Relaxed structures from a DFT study of interstitial H in amorphous In-Ga-Zn oxide (In:Ga:Zn = 10:1:1)

They can include metastable forms and reference structures, such as a clean host or a free molecule. Learned potentials proposed many of the starting structures, and made any amorphous part.

A periodic cell (Ga6HIn60O105Zn6, charge +1), relaxed in r2SCAN:
178
Lattice="13.3139 0 0 0 13.3139 0 0 0 13.3139" pbc="T T T"
O 1.849 7.759 0.044
O 12.494 2.226 0.081
O 2.4 4.87 0.121
In 13.033 7.855 0.127
O 8.684 10.691 0.146
In 6.242 3.388 0.249
Zn 10.813 5.72 0.188
In 6.265 6.713 0.249
O 1.922 2.367 0.499
In 6.793 9.63 0.604
In 10.287 9.597 0.736
O 12.707 5.69 0.798
O 4.91 8.458 0.931
In 2.982 9.606 0.92
O 6.212 11.629 0.9
O 10.088 0.246 0.994
In 8.214 12.629 0.977
O 4.67 2.28 1.077
In 13.043 11.459 1.052
O 4.881 5.42 1.193
In 0.516 1.168 1.38
In 3.029 6.494 1.374
O 9.591 3.165 1.667
Ga 8.49 4.713 1.656
O 1.393 10.655 1.861
In 2.991 3.473 1.97
O 9.989 5.814 1.968
O 11.413 10.796 2.18
O 6.99 3.626 2.273
O 7.415 6.289 2.256
O 12.764 8.052 2.31
O 6.961 0.46 2.359
O 12.879 13.101 2.473
O 2.761 8.208 2.585
In 5.276 12.203 2.624
O 9.516 9.07 2.681
O 3.822 10.688 2.731
O 2.173 5.236 2.812
O 6.74 9.302 2.778
In 11.932 5.831 2.91
In 10.826 12.778 2.946
In 5.681 2.044 2.988
O 12.062 3.595 3.144
In 5.869 5.238 3.235
O 8.867 11.93 3.214
O 4.229 0.526 3.28
O 1.601 2.007 3.277
Ga 10.329 2.9 3.31
In 4.811 8.686 3.301
In 8.749 7.264 3.434
O 4.372 3.658 3.558
In 11.453 9.165 3.577
Ga 2.111 10.885 3.554
In 1.114 7.849 3.798
O 10 1.212 4.002
O 4.648 6.715 3.991
O 10.675 7.094 4.224
In 7.99 10.242 4.153
In 7.874 0.181 4.322
Ga 2.755 0.87 4.258
O 13.212 6.305 4.427
O 6.385 11.828 4.4
O 1.914 12.516 4.46
In 0.17 3.064 4.57
O 9.537 3.964 4.608
In 3.229 5.332 4.706
O 1.116 9.799 4.695
O 6.694 1.911 4.844
O 11.47 12.345 4.957
O 6.867 5.29 5.085
O 8.371 8.424 5.24
O 4.47 9.591 5.168
Zn 7.727 3.593 5.276
In 0.096 12.669 5.447
O 1.647 4.207 5.463
O 2.18 7.094 5.503
O 11.567 9.419 5.618
O 12.942 1.398 5.818
O 3.298 1.398 5.926
In 10.605 0.632 6.078
O 12.398 4.117 6.12
Ga 10.577 4.207 6.143
In 10.606 7.627 6.238
In 5.361 11.23 6.15
O 4.333 4.077 6.34
O 8.65 13.283 6.254
In 0.499 5.836 6.39
In 5.337 1.954 6.52
In 3.278 8.606 6.526
Zn 2.681 3.139 6.706
O 7.296 10.539 6.681
In 5.814 5.42 6.926
O 9.977 5.728 6.901
In 13.178 9.602 6.895
O 10.211 2.608 7.046
O 5.758 13.152 7.138
O 6.958 3.318 7.163
H 2.867 0.281 7.263
O 12.567 7.378 7.309
In 7.542 8.548 7.273
O 0.387 11.68 7.287
O 4.426 7.104 7.373
O 4.174 10.491 7.735
In 12.581 2.33 7.809
O 1.689 9.199 7.786
In 7.776 12.322 7.876
O 11.447 0.392 8.009
O 1.36 2.894 8.023
O 7.26 6.521 7.969
O 9.536 8.264 7.978
O 1.726 5.917 8.118
O 2.732 13.201 8.165
In 8.52 2.702 8.364
O 4.443 1.878 8.546
In 2.258 11.101 8.518
O 12.402 4.142 8.849
In 9.255 6.149 8.791
Ga 3.353 6.594 8.857
O 12.064 9.643 8.945
Zn 12.933 12.65 8.897
Zn 10.105 9.817 8.991
In 4.845 13.152 9.116
O 8.485 0.797 9.223
O 4.883 5.357 9.176
O 9.241 11.517 9.184
O 6.774 8.831 9.279
In 2.187 1.628 9.425
In 12.43 7.568 9.385
O 6.495 11.825 9.523
O 0.093 1.174 9.649
O 9.497 4.129 9.557
In 1.107 4.553 9.575
Zn 10.276 13.246 9.581
In 5.141 10.035 9.717
In 5.011 3.368 9.815
O 3.842 8.297 9.847
In 6.142 6.949 9.938
O 7.071 3.112 10.075
O 10.785 6.668 10.221
O 0.931 11.422 10.156
O 3.777 11.639 10.203
O 2.84 3.538 10.327
In 11.373 3.863 10.603
O 2.375 6.258 10.563
O 8.074 6.302 10.647
O 11.718 12.36 10.638
In 12.508 10.395 10.926
In 7.404 1.173 11.012
O 9.746 9.583 10.968
In 8.131 10.949 11.039
O 5.331 0.704 11.112
O 0.123 8.307 11.087
O 10.815 1.786 11.204
O 2.324 0.823 11.273
O 13.277 4.396 11.335
In 2.277 8.265 11.289
In 8.328 4.29 11.39
In 12.659 0.768 11.581
In 9.359 7.675 11.621
In 3.604 5.075 11.779
O 5.239 6.41 11.764
O 6.185 10.257 11.751
In 2.24 12.097 11.77
O 4.871 3.357 11.968
O 7.691 12.762 12.126
In 5.476 12.166 12.248
O 2.622 10.106 12.279
O 10.264 4.313 12.35
In 3.693 1.54 12.638
O 8.011 2.399 12.607
O 12.311 9.994 13.008
O 0.461 12.896 12.992
O 7.82 8.006 13.073
O 10.853 7.697 13.16
O 3.735 12.766 13.205
In 10.195 2.131 13.269
In 0.453 4.044 13.26
O 7.606 4.992 13.266

A periodic cell (Ga6HIn60O105Zn6, charge +1), relaxed in HSE06:
178
Lattice="13.3139 0 0 0 13.3139 0 0 0 13.3139" pbc="T T T"
O 1.819 7.755 0.048
O 12.514 2.264 0.108
O 2.399 4.868 0.115
In 6.258 3.372 0.238
Zn 10.817 5.738 0.205
In 6.238 6.711 0.233
In 13.016 7.874 0.154
O 8.67 10.68 0.199
O 1.943 2.36 0.505
In 6.764 9.639 0.579
O 12.709 5.71 0.811
In 10.279 9.609 0.759
O 4.883 8.476 0.905
In 2.969 9.601 0.917
O 6.206 11.646 0.9
O 10.064 0.26 1.009
In 13.04 11.465 1.036
In 8.212 12.621 0.982
O 4.688 2.28 1.068
O 4.869 5.455 1.196
In 0.523 1.178 1.363
In 3.008 6.487 1.375
O 9.597 3.183 1.684
Ga 8.484 4.723 1.659
O 1.393 10.676 1.837
In 3 3.464 1.965
O 9.997 5.815 1.986
O 11.419 10.792 2.181
O 6.98 3.625 2.257
O 7.43 6.279 2.281
O 12.75 8.061 2.326
O 6.967 0.444 2.378
O 12.854 13.113 2.409
O 2.746 8.2 2.574
In 5.281 12.183 2.64
O 9.519 9.061 2.7
O 6.691 9.336 2.736
O 3.808 10.689 2.736
O 2.182 5.215 2.802
In 11.93 5.844 2.931
In 10.827 12.786 2.947
In 5.688 2.034 2.983
O 12.052 3.626 3.19
In 5.867 5.235 3.227
O 8.879 11.931 3.231
O 4.234 0.516 3.265
O 1.596 2.008 3.281
Ga 10.324 2.915 3.332
In 4.793 8.683 3.294
O 4.38 3.652 3.535
In 8.754 7.258 3.455
Ga 2.093 10.901 3.536
In 11.448 9.169 3.587
In 1.118 7.864 3.81
O 10.012 1.219 4.006
O 4.639 6.709 3.964
In 7.978 10.228 4.085
Ga 2.763 0.871 4.245
In 7.868 0.165 4.331
O 10.662 7.102 4.252
O 13.207 6.338 4.441
O 6.39 11.807 4.407
O 1.887 12.533 4.438
In 0.175 3.077 4.579
O 9.536 3.955 4.644
In 3.233 5.326 4.688
O 1.112 9.805 4.665
O 6.683 1.892 4.844
O 11.496 12.386 4.95
O 6.83 5.263 5.089
O 8.279 8.442 5.197
O 4.478 9.569 5.171
Zn 7.715 3.583 5.292
O 1.652 4.216 5.457
O 2.192 7.087 5.495
In 0.105 12.703 5.471
O 11.593 9.401 5.62
O 12.969 1.42 5.826
O 3.315 1.391 5.914
In 10.597 0.64 6.077
O 12.412 4.129 6.136
Ga 10.591 4.196 6.167
In 5.376 11.198 6.157
O 8.657 13.272 6.25
O 4.338 4.071 6.331
In 10.668 7.602 6.264
In 0.522 5.844 6.391
In 5.343 1.939 6.529
In 3.291 8.589 6.525
Zn 2.684 3.131 6.692
O 7.277 10.526 6.732
In 5.801 5.414 6.927
O 10.017 5.724 6.932
In 13.181 9.623 6.899
O 10.206 2.6 7.055
O 5.757 13.135 7.146
O 6.965 3.287 7.178
H 2.888 0.283 7.267
O 12.592 7.384 7.336
In 7.543 8.534 7.256
O 0.393 11.688 7.279
O 4.41 7.087 7.388
O 1.698 9.231 7.736
O 4.177 10.484 7.728
In 12.606 2.318 7.812
O 9.533 8.265 7.936
In 7.768 12.312 7.859
O 11.475 0.4 7.989
O 1.377 2.879 8.028
O 7.268 6.505 7.952
O 1.716 5.904 8.136
O 2.744 13.205 8.163
In 8.527 2.707 8.384
In 2.279 11.105 8.501
O 4.469 1.869 8.56
In 9.254 6.151 8.795
O 12.411 4.083 8.884
Ga 3.344 6.589 8.875
Zn 12.957 12.656 8.898
O 12.057 9.659 8.959
Zn 10.092 9.804 8.994
O 9.236 11.518 9.147
In 4.862 13.144 9.124
O 8.503 0.808 9.237
O 4.888 5.342 9.175
O 6.718 8.789 9.251
In 2.201 1.626 9.427
In 12.41 7.596 9.397
O 6.505 11.806 9.513
Zn 10.285 13.2 9.524
O 9.506 4.133 9.571
In 1.106 4.539 9.582
O 0.113 1.167 9.67
In 5.123 10.015 9.708
In 5.025 3.36 9.824
O 3.785 8.313 9.844
In 6.152 6.915 9.927
O 7.082 3.116 10.098
O 0.96 11.423 10.14
O 10.754 6.73 10.208
O 3.787 11.629 10.181
O 2.845 3.539 10.32
In 11.379 3.839 10.628
O 2.38 6.25 10.576
O 8.075 6.297 10.645
O 11.733 12.35 10.619
O 9.63 9.579 10.939
In 12.565 10.408 10.921
In 7.431 1.173 11.021
In 8.082 10.971 10.984
O 5.373 0.69 11.106
O 0.124 8.322 11.072
O 2.386 0.81 11.251
O 10.842 1.801 11.265
O 13.274 4.417 11.341
In 2.261 8.257 11.301
In 8.339 4.297 11.398
In 12.648 0.751 11.576
In 9.322 7.693 11.632
O 5.234 6.391 11.745
O 6.168 10.278 11.743
In 3.602 5.061 11.776
In 2.266 12.095 11.752
O 4.87 3.348 11.97
O 7.71 12.753 12.122
O 2.579 10.104 12.288
In 5.493 12.181 12.255
O 10.264 4.337 12.353
In 3.7 1.535 12.647
O 8.023 2.402 12.61
O 12.308 10.007 12.995
O 0.456 12.902 12.966
O 7.774 8.002 13.067
O 10.831 7.726 13.159
O 3.744 12.767 13.179
In 10.205 2.142 13.302
In 0.451 4.068 13.259
O 7.594 4.991 13.269

A periodic cell (Ga6In60O105Zn6), relaxed in r2SCAN:
177
Lattice="13.3139 0 0 0 13.3139 0 0 0 13.3139" pbc="T T T"
O 12.5 2.216 0.073
O 2.422 4.87 0.123
O 1.845 7.739 0.059
In 13.032 7.851 0.126
O 8.688 10.706 0.145
In 6.262 3.375 0.24
Zn 10.822 5.701 0.181
In 6.286 6.718 0.253
O 1.911 2.382 0.515
In 6.787 9.641 0.58
In 10.271 9.585 0.735
O 12.715 5.681 0.791
O 4.902 8.463 0.93
In 2.966 9.602 0.942
O 6.186 11.636 0.854
In 8.187 12.643 0.939
O 10.073 0.238 0.988
O 4.669 2.299 1.057
In 13.036 11.445 1.063
O 4.897 5.437 1.195
In 0.515 1.159 1.383
In 3.044 6.496 1.379
O 9.607 3.157 1.644
Ga 8.501 4.704 1.65
O 1.369 10.634 1.897
In 2.997 3.48 1.97
O 10.001 5.803 1.963
O 7.427 6.284 2.249
O 11.399 10.787 2.182
O 6.963 0.457 2.342
O 7.003 3.621 2.264
O 12.762 8.04 2.315
O 12.867 13.099 2.482
O 2.763 8.203 2.601
In 5.272 12.195 2.591
O 9.508 9.051 2.68
O 3.812 10.684 2.74
O 2.188 5.244 2.823
O 6.726 9.327 2.773
In 11.941 5.833 2.907
In 10.814 12.772 2.945
In 5.673 2.038 2.971
O 12.072 3.599 3.136
O 4.21 0.519 3.195
In 5.874 5.242 3.228
O 8.864 11.919 3.229
O 1.589 2.008 3.264
Ga 10.339 2.899 3.292
In 4.809 8.698 3.314
In 8.748 7.248 3.446
O 4.391 3.668 3.541
In 11.443 9.157 3.572
Ga 2.107 10.89 3.575
In 1.117 7.851 3.811
O 10.002 1.217 3.989
O 4.667 6.729 4.001
Ga 2.775 0.879 4.227
O 10.676 7.085 4.227
In 7.972 10.244 4.169
In 7.866 0.172 4.312
O 13.216 6.306 4.434
O 6.36 11.835 4.389
O 1.921 12.531 4.457
In 0.184 3.078 4.563
O 9.546 3.977 4.579
In 3.243 5.341 4.724
O 1.106 9.802 4.713
O 6.711 1.914 4.816
O 11.478 12.358 4.956
O 6.902 5.312 5.064
Zn 7.735 3.597 5.25
O 8.365 8.415 5.239
O 4.449 9.613 5.189
In 0.106 12.699 5.443
O 1.645 4.216 5.475
O 2.185 7.103 5.518
O 11.555 9.423 5.612
O 12.943 1.417 5.809
O 3.4 1.533 5.784
In 10.601 0.642 6.071
O 12.394 4.123 6.112
Ga 10.574 4.211 6.125
In 10.609 7.628 6.24
In 5.353 11.246 6.167
O 8.655 13.276 6.239
O 4.31 4.18 6.324
In 0.507 5.833 6.4
In 5.36 1.923 6.503
In 3.281 8.611 6.555
Zn 2.712 3.12 6.695
O 7.303 10.537 6.659
In 5.833 5.433 6.91
O 9.978 5.731 6.895
In 13.173 9.613 6.88
O 10.185 2.619 7.018
O 6.96 3.329 7.129
O 5.802 13.143 7.119
O 12.571 7.385 7.299
In 7.546 8.55 7.273
O 0.346 11.693 7.277
O 4.445 7.13 7.406
In 12.607 2.337 7.795
O 1.686 9.235 7.778
O 4.191 10.515 7.796
In 7.791 12.33 7.877
O 11.431 0.417 8.001
O 1.391 2.896 8.023
O 7.276 6.512 7.967
O 9.541 8.274 7.978
O 1.707 5.947 8.15
In 8.511 2.715 8.349
O 2.792 13.12 8.389
O 4.488 1.899 8.484
In 2.227 11.154 8.481
O 12.42 4.149 8.839
In 9.273 6.15 8.791
Ga 3.358 6.595 8.877
O 12.078 9.639 8.949
Zn 12.916 12.657 8.884
Zn 10.123 9.828 8.997
In 4.797 13.118 9.073
O 8.492 0.815 9.218
O 4.878 5.356 9.197
O 9.268 11.537 9.187
O 6.776 8.815 9.268
In 2.203 1.538 9.381
In 12.456 7.562 9.378
O 9.514 4.127 9.547
O 6.512 11.834 9.51
O 0.081 1.182 9.602
In 1.142 4.511 9.573
Zn 10.295 13.292 9.61
In 5.155 10.019 9.739
In 5.005 3.346 9.803
In 6.155 6.934 9.934
O 3.828 8.297 9.866
O 7.078 3.133 10.056
O 10.797 6.681 10.212
O 0.961 11.384 10.184
O 2.86 3.49 10.336
O 3.959 11.617 10.467
In 11.392 3.834 10.587
O 2.382 6.243 10.585
O 8.09 6.301 10.646
O 11.759 12.368 10.628
In 12.534 10.395 10.933
In 7.365 1.177 10.983
O 9.75 9.588 10.968
In 8.141 10.967 11.031
O 5.293 0.752 11.075
O 0.124 8.289 11.096
O 10.851 1.758 11.184
O 2.177 0.871 11.338
O 13.295 4.354 11.327
In 2.275 8.266 11.307
In 8.342 4.283 11.381
In 12.746 0.783 11.567
In 9.368 7.68 11.618
In 3.631 5.074 11.778
O 5.258 6.428 11.77
O 6.246 10.223 11.756
In 2.246 12.111 11.781
O 4.896 3.373 11.962
O 7.664 12.773 12.102
In 5.418 12.144 12.166
O 10.283 4.296 12.334
O 2.522 10.105 12.331
In 3.671 1.558 12.612
O 8.021 2.388 12.583
O 12.302 9.982 13.013
O 0.449 12.88 13.024
O 7.855 8.006 13.102
In 10.212 2.109 13.247
O 10.856 7.683 13.16
O 3.727 12.805 13.214
In 0.471 4.037 13.257
O 7.622 4.987 13.259

A periodic cell (Ga6In60O105Zn6), relaxed in HSE06:
177
Lattice="13.3139 0 0 0 13.3139 0 0 0 13.3139" pbc="T T T"
O 12.514 2.249 0.096
O 2.422 4.875 0.117
O 1.815 7.739 0.062
In 6.275 3.362 0.228
Zn 10.826 5.718 0.198
In 6.26 6.713 0.237
In 13.015 7.868 0.153
O 8.675 10.693 0.194
O 1.925 2.387 0.521
In 6.758 9.649 0.551
O 12.718 5.698 0.803
In 10.265 9.597 0.758
O 6.18 11.651 0.848
O 4.87 8.477 0.9
In 2.952 9.604 0.938
In 8.184 12.636 0.935
O 10.049 0.25 1.001
O 4.686 2.299 1.05
In 13.031 11.455 1.048
O 4.886 5.468 1.198
In 0.521 1.172 1.366
In 3.028 6.497 1.379
O 9.614 3.174 1.661
Ga 8.495 4.713 1.651
O 1.37 10.662 1.875
In 3.007 3.478 1.964
O 10.008 5.804 1.981
O 6.994 3.619 2.247
O 11.406 10.782 2.184
O 7.44 6.274 2.271
O 12.745 8.05 2.33
O 6.97 0.437 2.359
O 12.842 13.112 2.418
O 2.744 8.202 2.59
In 5.281 12.175 2.601
O 9.507 9.043 2.697
O 6.674 9.362 2.723
O 3.799 10.687 2.743
O 2.202 5.231 2.815
In 11.938 5.845 2.928
In 10.815 12.781 2.945
In 5.682 2.027 2.966
O 4.223 0.506 3.191
O 12.062 3.629 3.18
In 5.87 5.239 3.22
O 8.879 11.919 3.247
O 1.585 2.007 3.267
Ga 10.335 2.914 3.313
In 4.789 8.7 3.307
O 4.402 3.659 3.515
In 8.748 7.24 3.469
In 11.435 9.159 3.582
Ga 2.091 10.91 3.558
In 1.117 7.869 3.822
O 10.016 1.223 3.994
O 4.658 6.728 3.967
In 7.962 10.227 4.089
Ga 2.787 0.885 4.216
In 7.862 0.151 4.32
O 10.659 7.095 4.255
O 6.369 11.807 4.395
O 1.901 12.55 4.442
O 13.204 6.345 4.451
In 0.187 3.085 4.572
O 9.543 3.967 4.615
In 3.245 5.343 4.71
O 1.105 9.811 4.686
O 6.704 1.89 4.816
O 11.505 12.398 4.95
O 6.867 5.285 5.066
O 8.259 8.435 5.191
O 4.453 9.595 5.193
Zn 7.721 3.584 5.265
O 1.644 4.225 5.463
O 2.193 7.103 5.51
In 0.117 12.73 5.465
O 11.583 9.4 5.614
O 12.971 1.435 5.82
O 3.425 1.541 5.769
In 10.591 0.647 6.072
O 12.405 4.13 6.129
Ga 10.586 4.196 6.151
In 5.371 11.211 6.175
O 8.66 13.261 6.237
O 4.293 4.219 6.306
In 10.681 7.597 6.267
In 0.53 5.836 6.4
In 5.373 1.883 6.513
In 3.291 8.596 6.553
Zn 2.72 3.126 6.682
O 7.283 10.525 6.72
In 5.822 5.431 6.909
O 10.02 5.724 6.925
In 13.18 9.633 6.882
O 10.168 2.607 7.026
O 6.955 3.297 7.142
O 5.799 13.118 7.124
O 12.601 7.388 7.33
In 7.549 8.537 7.256
O 0.357 11.702 7.27
O 4.433 7.126 7.423
O 1.696 9.267 7.731
In 12.639 2.32 7.802
O 4.193 10.516 7.797
O 7.285 6.498 7.948
O 9.542 8.274 7.932
In 7.783 12.317 7.864
O 11.46 0.424 7.982
O 1.412 2.875 8.028
O 1.708 5.923 8.159
In 8.511 2.719 8.367
O 2.814 13.12 8.407
O 4.523 1.89 8.496
In 2.245 11.161 8.462
In 9.271 6.151 8.794
O 12.429 4.086 8.871
Ga 3.351 6.59 8.892
Zn 12.941 12.661 8.89
O 12.073 9.656 8.962
Zn 10.111 9.813 8.998
In 4.813 13.109 9.086
O 8.505 0.823 9.229
O 4.886 5.345 9.19
O 6.725 8.776 9.242
O 9.264 11.536 9.154
In 2.219 1.534 9.389
In 12.433 7.593 9.393
O 6.521 11.82 9.505
O 0.101 1.172 9.629
O 9.52 4.13 9.559
In 1.143 4.495 9.577
Zn 10.299 13.243 9.552
In 5.139 9.999 9.733
In 5.019 3.342 9.808
In 6.163 6.903 9.923
O 3.779 8.311 9.87
O 7.088 3.136 10.077
O 10.766 6.739 10.2
O 0.988 11.389 10.168
O 2.87 3.497 10.323
O 3.98 11.608 10.469
In 11.397 3.812 10.61
O 2.388 6.239 10.593
O 8.091 6.297 10.643
O 11.767 12.356 10.612
O 9.646 9.582 10.939
In 12.586 10.408 10.931
In 7.39 1.176 10.992
In 8.1 10.985 10.983
O 5.333 0.737 11.076
O 0.124 8.305 11.083
O 10.87 1.775 11.241
O 2.243 0.863 11.327
O 13.295 4.372 11.331
In 2.26 8.259 11.32
In 8.353 4.289 11.388
In 12.72 0.766 11.566
In 9.331 7.696 11.629
O 6.238 10.236 11.748
In 3.627 5.06 11.774
O 5.255 6.404 11.75
In 2.269 12.111 11.767
O 4.895 3.364 11.963
O 7.686 12.764 12.096
In 5.425 12.149 12.163
O 10.282 4.321 12.334
O 2.488 10.105 12.336
In 3.688 1.547 12.626
O 8.031 2.393 12.584
O 12.3 9.995 13.002
O 0.441 12.889 12.997
O 7.807 8 13.093
O 10.834 7.712 13.16
O 3.736 12.8 13.197
In 10.219 2.12 13.279
In 0.473 4.058 13.254
O 7.612 4.985 13.26

A periodic cell (Ga6HIn60O105Zn6, charge +1), relaxed in r2SCAN:
178
Lattice="13.3139 0 0 0 13.3139 0 0 0 13.3139" pbc="T T T"
O 1.84 7.76 0.037
O 12.492 2.233 0.072
O 2.406 4.884 0.105
In 13.024 7.862 0.131
O 8.667 10.693 0.138
In 6.259 3.353 0.245
Zn 10.81 5.718 0.194
In 6.26 6.699 0.253
O 1.912 2.387 0.515
In 6.752 9.64 0.564
In 10.262 9.594 0.743
O 12.705 5.695 0.801
O 4.871 8.439 0.914
In 2.96 9.612 0.92
O 6.177 11.646 0.853
In 8.184 12.637 0.943
O 10.067 0.243 0.978
O 4.664 2.272 1.078
In 13.029 11.452 1.064
O 4.872 5.419 1.215
In 3.035 6.521 1.349
In 0.502 1.169 1.368
O 9.602 3.164 1.661
Ga 8.496 4.709 1.653
In 3.018 3.511 1.935
O 1.37 10.641 1.883
O 9.996 5.807 1.982
O 11.395 10.788 2.185
O 6.945 0.463 2.35
O 6.994 3.623 2.27
O 7.423 6.287 2.25
O 12.752 8.049 2.322
O 12.867 13.109 2.479
O 2.752 8.214 2.596
In 5.278 12.203 2.602
O 9.498 9.053 2.694
O 6.699 9.332 2.735
O 3.811 10.702 2.716
O 2.17 5.257 2.787
In 11.94 5.831 2.917
In 10.808 12.782 2.929
In 5.677 2.052 2.989
O 12.092 3.591 3.146
In 5.874 5.242 3.23
O 8.854 11.936 3.188
O 1.604 2.005 3.279
Ga 10.356 2.9 3.298
In 4.797 8.697 3.302
O 4.259 0.519 3.359
In 8.745 7.235 3.469
O 4.366 3.667 3.558
In 11.436 9.165 3.588
Ga 2.114 10.87 3.567
In 1.103 7.863 3.807
O 10 1.219 3.991
O 4.67 6.727 4.013
In 7.983 10.234 4.101
Ga 2.716 0.839 4.209
O 10.674 7.089 4.245
In 7.865 0.175 4.313
O 13.215 6.308 4.442
O 6.389 11.817 4.379
O 1.901 12.505 4.47
In 0.196 3.059 4.585
O 9.585 3.976 4.601
In 3.22 5.36 4.664
O 1.115 9.803 4.715
O 6.716 1.938 4.832
O 11.445 12.33 4.941
O 6.91 5.313 5.059
O 8.324 8.437 5.222
O 4.43 9.625 5.159
Zn 7.778 3.617 5.252
In 0.067 12.652 5.441
O 1.694 4.199 5.461
O 2.184 7.108 5.509
O 11.6 9.395 5.631
O 12.936 1.386 5.808
O 3.249 1.396 5.941
In 10.6 0.628 6.066
O 12.435 4.12 6.124
Ga 10.614 4.207 6.146
In 5.369 11.24 6.142
O 8.64 13.305 6.245
O 4.412 4.043 6.322
In 10.661 7.606 6.263
In 0.526 5.831 6.395
In 5.441 1.998 6.546
In 3.289 8.619 6.546
H 3.025 0.739 6.668
O 7.294 10.554 6.696
Zn 2.74 3.338 6.857
In 5.853 5.443 6.902
O 10.009 5.72 6.918
In 13.2 9.599 6.921
O 10.252 2.609 7.045
O 7.051 3.364 7.14
O 5.776 13.177 7.085
In 7.56 8.567 7.269
O 0.36 11.681 7.278
O 4.449 7.104 7.36
O 12.617 7.362 7.351
In 12.581 2.307 7.808
O 1.719 9.238 7.81
O 4.198 10.511 7.754
In 7.779 12.335 7.873
O 11.426 0.368 7.996
O 1.375 2.853 8.02
O 7.275 6.537 7.964
O 9.557 8.266 7.968
O 1.844 5.767 8.055
O 2.796 13.201 8.178
In 8.565 2.705 8.369
O 4.508 1.921 8.48
In 2.265 11.19 8.487
O 12.422 4.124 8.85
In 9.249 6.152 8.794
Ga 3.382 6.566 8.845
Zn 12.911 12.635 8.889
O 12.064 9.644 8.957
Zn 10.105 9.823 8.996
In 4.798 13.145 9.048
O 8.495 0.803 9.218
O 4.901 5.349 9.179
O 9.236 11.52 9.188
O 6.789 8.836 9.278
In 2.179 1.524 9.388
In 12.406 7.576 9.42
O 6.482 11.86 9.504
O 0.066 1.166 9.616
O 9.514 4.138 9.562
In 1.123 4.507 9.575
Zn 10.278 13.248 9.592
In 5.149 10.037 9.705
In 5.016 3.35 9.829
In 6.136 6.962 9.944
O 3.874 8.268 9.851
O 7.084 3.119 10.065
O 10.769 6.664 10.236
O 0.937 11.426 10.155
O 2.854 3.49 10.323
O 3.85 11.636 10.316
O 2.357 6.252 10.529
In 11.385 3.865 10.606
O 8.063 6.298 10.648
O 11.724 12.361 10.644
In 12.526 10.404 10.937
In 7.372 1.169 10.984
O 9.733 9.576 10.964
In 8.126 10.951 11.034
O 5.287 0.745 11.068
O 0.124 8.309 11.1
O 10.832 1.786 11.195
O 2.209 0.855 11.316
O 13.284 4.41 11.336
In 2.283 8.267 11.275
In 8.331 4.287 11.388
In 12.689 0.774 11.57
In 9.34 7.676 11.63
O 6.192 10.249 11.736
In 3.597 5.074 11.753
O 5.229 6.406 11.769
In 2.227 12.106 11.772
O 4.873 3.366 11.981
O 7.658 12.765 12.1
In 5.42 12.164 12.169
O 2.568 10.107 12.288
O 10.265 4.312 12.352
In 3.666 1.557 12.613
O 8.008 2.382 12.593
O 12.298 9.991 13.015
O 0.439 12.889 13.012
O 7.802 8.005 13.076
O 10.839 7.696 13.168
O 3.718 12.794 13.197
In 10.196 2.124 13.256
In 0.453 4.053 13.263
O 7.604 4.98 13.267
